Relaxed structures from a DFT study of a vacancy of O next to interstitial H in Al2O3 (R-3c)

They can include metastable forms, forms that only their symmetry keeps from distorting, and reference structures, such as a clean host or a free molecule. Many lattices were held, and may come from another functional. Learned potentials proposed many of the starting structures, and made any amorphous part.

A supercell with the defect (32 Al, 1 H and 47 O atoms, charge -1), relaxed in r2SCAN:
80
Lattice="4.7596 8.2438 0 9.5191 0 0 4.7596 -2.7479 -8.6642" pbc="T T T"
Al 9.463 -0.04 -8.421
Al 14.276 0.006 -8.423
Al 16.723 4.139 -8.431
Al 12.122 3.811 -8.12
H 11.97 2.05 -8.029
O 5.671 -1.395 -7.586
O 10.445 -1.389 -7.585
O 12.639 -0.188 -7.557
O 7.82 -0.138 -7.583
O 15.016 1.484 -7.59
O 8.054 2.759 -7.573
O 10.304 3.945 -7.55
O 15.157 4.087 -7.56
O 12.629 5.6 -7.573
O 17.437 5.598 -7.582
O 10.045 1.385 -7.492
Al 11.783 1.253 -6.735
Al 7.128 1.376 -6.735
Al 9.556 5.464 -6.742
Al 14.287 5.488 -6.743
Al 7.14 -1.377 -6.271
Al 11.923 -1.421 -6.254
Al 14.245 2.793 -6.327
Al 9.488 2.723 -6.248
O 13.326 1.378 -5.466
O 4.043 -1.503 -5.405
O 8.788 -1.478 -5.416
O 6.396 0.107 -5.418
O 11.16 0.074 -5.407
O 8.56 1.372 -5.382
O 6.39 2.637 -5.413
O 11.166 2.622 -5.432
O 8.79 4.224 -5.406
O 13.567 4.261 -5.38
O 10.983 5.486 -5.416
O 15.745 5.501 -5.394
Al 4.744 0.01 -4.591
Al 9.505 -0.006 -4.561
Al 7.13 4.119 -4.557
Al 11.904 4.119 -4.569
Al 7.127 1.381 -4.091
Al 11.897 1.373 -4.099
Al 9.508 5.505 -4.081
Al 14.285 5.506 -4.081
O 3.308 0.008 -3.271
O 5.479 1.274 -3.255
O 10.232 1.283 -3.283
O 12.624 2.861 -3.257
O 10.261 6.991 -3.261
O 14.998 6.991 -3.253
O 8.054 0.002 -3.244
O 7.86 2.867 -3.235
O 5.681 4.124 -3.241
O 10.441 4.126 -3.248
O 7.865 5.391 -3.237
O 12.627 5.387 -3.243
Al 4.76 2.76 -2.4
Al 9.518 2.753 -2.398
Al 11.901 6.871 -2.404
Al 7.13 6.897 -2.325
Al 4.768 0.006 -1.941
Al 9.523 0.006 -1.929
Al 7.149 4.14 -1.898
Al 11.895 4.119 -1.918
O 1.629 -0.067 -1.16
O 6.433 -0.097 -1.103
O 4.025 1.48 -1.085
O 8.783 1.498 -1.095
O 10.974 2.742 -1.086
O 6.21 2.755 -1.069
O 4.023 4.005 -1.089
O 8.801 4.032 -1.054
O 6.398 5.619 -1.109
O 11.194 5.619 -1.086
O 8.631 6.882 -1.124
O 13.377 6.868 -1.072
Al 2.352 1.296 -0.248
Al 7.14 1.381 -0.236
Al 4.791 5.478 -0.22
Al 9.576 5.566 -0.203

A supercell with the defect (32 Al, 1 H and 47 O atoms, charge -1), relaxed in HSE06:
80
Lattice="4.7596 8.2438 0 9.5191 0 0 4.7596 -2.7479 -8.6642" pbc="T T T"
Al 9.461 -0.041 -8.421
Al 14.275 0.007 -8.422
Al 16.723 4.139 -8.429
Al 12.121 3.813 -8.111
H 11.981 2.035 -8.029
O 5.67 -1.395 -7.586
O 10.445 -1.389 -7.585
O 12.639 -0.195 -7.556
O 7.818 -0.136 -7.584
O 15.012 1.488 -7.589
O 8.054 2.759 -7.573
O 15.154 4.086 -7.563
O 12.628 5.604 -7.573
O 17.437 5.595 -7.58
O 10.042 1.385 -7.494
O 10.305 3.944 -7.549
Al 11.779 1.245 -6.734
Al 7.126 1.378 -6.736
Al 9.557 5.464 -6.742
Al 14.286 5.488 -6.746
Al 7.141 -1.376 -6.27
Al 11.923 -1.425 -6.253
Al 14.244 2.793 -6.326
Al 9.487 2.723 -6.246
O 13.324 1.379 -5.468
O 4.044 -1.503 -5.404
O 8.788 -1.478 -5.416
O 6.395 0.108 -5.419
O 11.159 0.072 -5.407
O 8.56 1.372 -5.382
O 6.389 2.637 -5.413
O 11.166 2.622 -5.431
O 8.79 4.224 -5.405
O 13.566 4.262 -5.381
O 10.983 5.486 -5.417
O 15.745 5.5 -5.395
Al 4.743 0.01 -4.594
Al 9.505 -0.006 -4.561
Al 7.13 4.119 -4.556
Al 11.903 4.119 -4.57
Al 7.127 1.381 -4.091
Al 11.897 1.374 -4.097
Al 9.507 5.506 -4.079
Al 14.285 5.506 -4.08
O 3.308 0.011 -3.274
O 5.479 1.275 -3.255
O 10.232 1.283 -3.284
O 12.624 2.862 -3.257
O 10.262 6.992 -3.263
O 14.998 6.991 -3.251
O 8.054 0.002 -3.245
O 7.86 2.867 -3.235
O 5.681 4.125 -3.239
O 10.44 4.127 -3.248
O 7.865 5.391 -3.236
O 12.626 5.387 -3.243
Al 4.76 2.761 -2.401
Al 9.518 2.753 -2.4
Al 11.901 6.872 -2.406
Al 7.133 6.899 -2.323
Al 4.77 0.009 -1.943
Al 9.523 0.005 -1.927
Al 7.149 4.141 -1.894
Al 11.895 4.12 -1.917
O 1.628 -0.067 -1.161
O 6.435 -0.097 -1.103
O 4.025 1.482 -1.086
O 8.783 1.499 -1.095
O 10.973 2.743 -1.087
O 6.21 2.756 -1.068
O 4.023 4.006 -1.09
O 8.801 4.032 -1.054
O 6.404 5.619 -1.101
O 11.193 5.619 -1.087
O 8.635 6.887 -1.131
O 13.377 6.867 -1.072
Al 2.351 1.297 -0.249
Al 7.14 1.381 -0.237
Al 4.792 5.477 -0.22
Al 9.573 5.571 -0.209

A supercell with the defect (32 Al, 1 H and 47 O atoms, charge -1), relaxed in PBEsol:
80
Lattice="4.7596 8.2438 0 9.5191 0 0 4.7596 -2.7479 -8.6642" pbc="T T T"
Al 9.467 -0.036 -8.416
Al 14.28 0 -8.421
Al 16.715 4.139 -8.428
H 11.986 1.98 -8.15
Al 12.115 3.825 -8.127
O 5.673 -1.395 -7.584
O 10.448 -1.386 -7.581
O 12.65 -0.195 -7.551
O 7.819 -0.134 -7.583
O 15.008 1.487 -7.589
O 8.051 2.761 -7.572
O 10.301 3.946 -7.553
O 15.137 4.077 -7.561
O 12.63 5.606 -7.572
O 17.432 5.598 -7.58
O 10.049 1.397 -7.489
Al 11.81 1.281 -6.765
Al 7.126 1.38 -6.735
Al 9.553 5.464 -6.742
Al 14.286 5.492 -6.74
Al 7.14 -1.375 -6.266
Al 14.235 2.794 -6.314
Al 11.922 -1.411 -6.248
Al 9.489 2.724 -6.243
O 13.33 1.376 -5.459
O 4.046 -1.505 -5.402
O 8.789 -1.476 -5.416
O 6.397 0.108 -5.416
O 11.165 0.086 -5.413
O 8.559 1.376 -5.381
O 6.387 2.636 -5.411
O 11.173 2.625 -5.439
O 8.791 4.225 -5.403
O 13.571 4.267 -5.373
O 10.982 5.488 -5.414
O 15.745 5.503 -5.394
Al 4.747 0.007 -4.588
Al 9.51 -0.001 -4.567
Al 7.129 4.12 -4.554
Al 11.906 4.12 -4.573
Al 7.126 1.381 -4.086
Al 11.899 1.37 -4.104
Al 9.508 5.503 -4.077
Al 14.286 5.508 -4.074
O 3.308 0.004 -3.265
O 5.477 1.269 -3.251
O 10.234 1.284 -3.283
O 12.624 2.86 -3.257
O 10.258 6.99 -3.255
O 14.999 6.999 -3.256
O 8.055 0.003 -3.243
O 7.858 2.868 -3.232
O 5.682 4.122 -3.238
O 10.444 4.124 -3.25
O 7.864 5.391 -3.233
O 12.626 5.386 -3.24
Al 4.759 2.757 -2.401
Al 9.518 2.753 -2.402
Al 11.903 6.871 -2.404
Al 7.127 6.896 -2.331
Al 4.765 0.002 -1.932
Al 9.524 0.006 -1.926
Al 7.146 4.141 -1.884
Al 11.896 4.117 -1.917
O 1.632 -0.075 -1.149
O 6.43 -0.101 -1.097
O 4.026 1.48 -1.083
O 8.784 1.498 -1.094
O 10.976 2.739 -1.085
O 6.208 2.752 -1.065
O 4.024 4.002 -1.086
O 8.812 4.029 -1.062
O 6.381 5.631 -1.125
O 11.193 5.617 -1.085
O 8.622 6.872 -1.106
O 13.373 6.868 -1.073
Al 2.355 1.299 -0.247
Al 7.141 1.379 -0.233
Al 4.785 5.479 -0.222
Al 9.576 5.551 -0.206

A supercell with the defect (32 Al, 1 H and 47 O atoms, charge -1), relaxed in RPBE:
80
Lattice="4.7596 8.2438 0 9.5191 0 0 4.7596 -2.7479 -8.6642" pbc="T T T"
Al 9.466 -0.038 -8.418
Al 14.28 0.002 -8.423
Al 16.719 4.14 -8.43
H 11.976 2.018 -8.108
Al 12.129 3.801 -8.1
O 5.669 -1.395 -7.585
O 10.444 -1.386 -7.583
O 12.649 -0.182 -7.556
O 7.821 -0.133 -7.583
O 15.012 1.482 -7.59
O 8.051 2.76 -7.573
O 10.309 3.95 -7.553
O 15.145 4.083 -7.561
O 12.63 5.595 -7.572
O 17.437 5.598 -7.582
O 10.054 1.39 -7.491
Al 11.809 1.281 -6.758
Al 7.126 1.38 -6.735
Al 9.556 5.463 -6.743
Al 14.286 5.49 -6.742
Al 7.141 -1.376 -6.267
Al 14.231 2.795 -6.324
Al 11.922 -1.411 -6.25
Al 9.49 2.724 -6.245
O 13.334 1.378 -5.462
O 4.043 -1.499 -5.403
O 8.787 -1.473 -5.417
O 6.395 0.104 -5.416
O 11.164 0.083 -5.411
O 8.563 1.376 -5.381
O 6.383 2.639 -5.414
O 11.175 2.632 -5.442
O 8.789 4.222 -5.405
O 13.567 4.262 -5.376
O 10.986 5.489 -5.413
O 15.749 5.504 -5.395
Al 4.746 0.009 -4.588
Al 9.51 -0.001 -4.566
Al 7.128 4.119 -4.559
Al 11.906 4.121 -4.571
Al 7.125 1.381 -4.088
Al 11.9 1.37 -4.101
Al 9.506 5.504 -4.077
Al 14.287 5.509 -4.076
O 3.305 0.003 -3.265
O 5.479 1.274 -3.252
O 10.235 1.289 -3.286
O 12.626 2.857 -3.257
O 10.26 6.986 -3.255
O 15.002 6.994 -3.256
O 8.051 0.004 -3.244
O 7.86 2.865 -3.233
O 5.677 4.122 -3.241
O 10.439 4.125 -3.25
O 7.866 5.395 -3.234
O 12.629 5.389 -3.241
Al 4.759 2.758 -2.401
Al 9.518 2.754 -2.402
Al 11.903 6.871 -2.405
Al 7.127 6.895 -2.323
Al 4.765 0 -1.931
Al 9.523 0.006 -1.927
Al 7.147 4.141 -1.891
Al 11.896 4.117 -1.916
O 1.627 -0.072 -1.151
O 6.429 -0.096 -1.098
O 4.024 1.475 -1.082
O 8.781 1.496 -1.095
O 10.979 2.739 -1.085
O 6.213 2.754 -1.066
O 4.022 4.006 -1.086
O 8.805 4.035 -1.057
O 6.384 5.621 -1.122
O 11.192 5.613 -1.085
O 8.626 6.872 -1.103
O 13.379 6.867 -1.073
Al 2.353 1.293 -0.247
Al 7.14 1.381 -0.235
Al 4.791 5.479 -0.222
Al 9.576 5.554 -0.202
